Relaxed surfaces of AgBiW2O8 (C2/m)

Miller indices refer to the conventional cell with roughly a = 10.3 Å, b = 11.2 Å, c = 7.4 Å, beta = 127.6°. A slab's termination, or an adsorbate's site, needn't be the most stable one. Unless it was free, the lattice is the bulk crystal's, which may come from another functional.

A (010) slab (6 Ag, 6 Bi, 48 O and 12 W atoms), relaxed in r2SCAN+rVV10 with the first 32 atoms held:
72
Lattice="7.235 0 0 -1.0476 7.9631 0 0 0 32.0533" pbc="T T F"
W 3.617 0 12.324
Bi 3.094 3.982 12.836
O 5.382 3.536 13.179
O 0.806 4.427 13.179
O 4.947 0.445 13.409
O 1.24 7.518 13.409
Bi 0 0 13.752
W -0.524 3.982 14.264
O 2.722 2.594 14.644
O 3.465 5.369 14.644
O -0.007 2.208 14.696
O 6.195 5.755 14.696
O 1.474 0.477 16.027
Ag 4.712 1.54 16.027
W 1.617 2.282 16.027
O 5.411 3.814 16.027
O 0.776 4.149 16.027
W 4.57 5.681 16.027
Ag 1.475 6.423 16.027
O 4.713 7.486 16.027
O -0.007 2.208 17.357
O 2.722 2.594 17.409
O 3.465 5.369 17.409
O 6.195 5.755 17.357
W -0.524 3.982 17.79
Bi 0 0 18.302
O 4.947 0.445 18.645
O 1.24 7.518 18.645
O 5.382 3.536 18.874
O 0.806 4.427 18.874
Bi 3.094 3.982 19.217
W 3.617 0 19.729
Bi 0 0 7.699
O 4.993 0.436 7.812
O 1.194 7.527 7.812
W 3.617 0 8.882
O 0.338 1.451 9.149
O 5.85 6.512 9.149
O 3.066 1.758 9.273
O 3.121 6.205 9.273
W 1.543 1.797 10.539
W 4.644 6.166 10.539
O 4.9 0.188 10.605
O 1.288 7.776 10.605
O 1.521 3.558 10.652
O 4.666 4.405 10.652
Ag 5.627 2.379 10.843
Ag 0.56 5.584 10.843
O 0.427 1.351 11.905
O 3.084 1.792 11.91
O 3.104 6.171 11.91
O 5.76 6.613 11.905
O 0.427 1.351 20.148
O 3.084 1.792 20.143
O 3.104 6.171 20.143
O 5.76 6.613 20.148
Ag 5.627 2.379 21.211
Ag 0.56 5.584 21.211
O 4.9 0.188 21.448
O 1.521 3.558 21.401
O 4.666 4.405 21.401
O 1.288 7.776 21.448
W 1.543 1.797 21.514
W 4.644 6.166 21.514
O 3.066 1.758 22.781
O 3.121 6.205 22.781
O 0.338 1.451 22.904
O 5.85 6.512 22.904
W 3.617 0 23.172
O 4.993 0.436 24.241
O 1.194 7.527 24.241
Bi 0 0 24.355
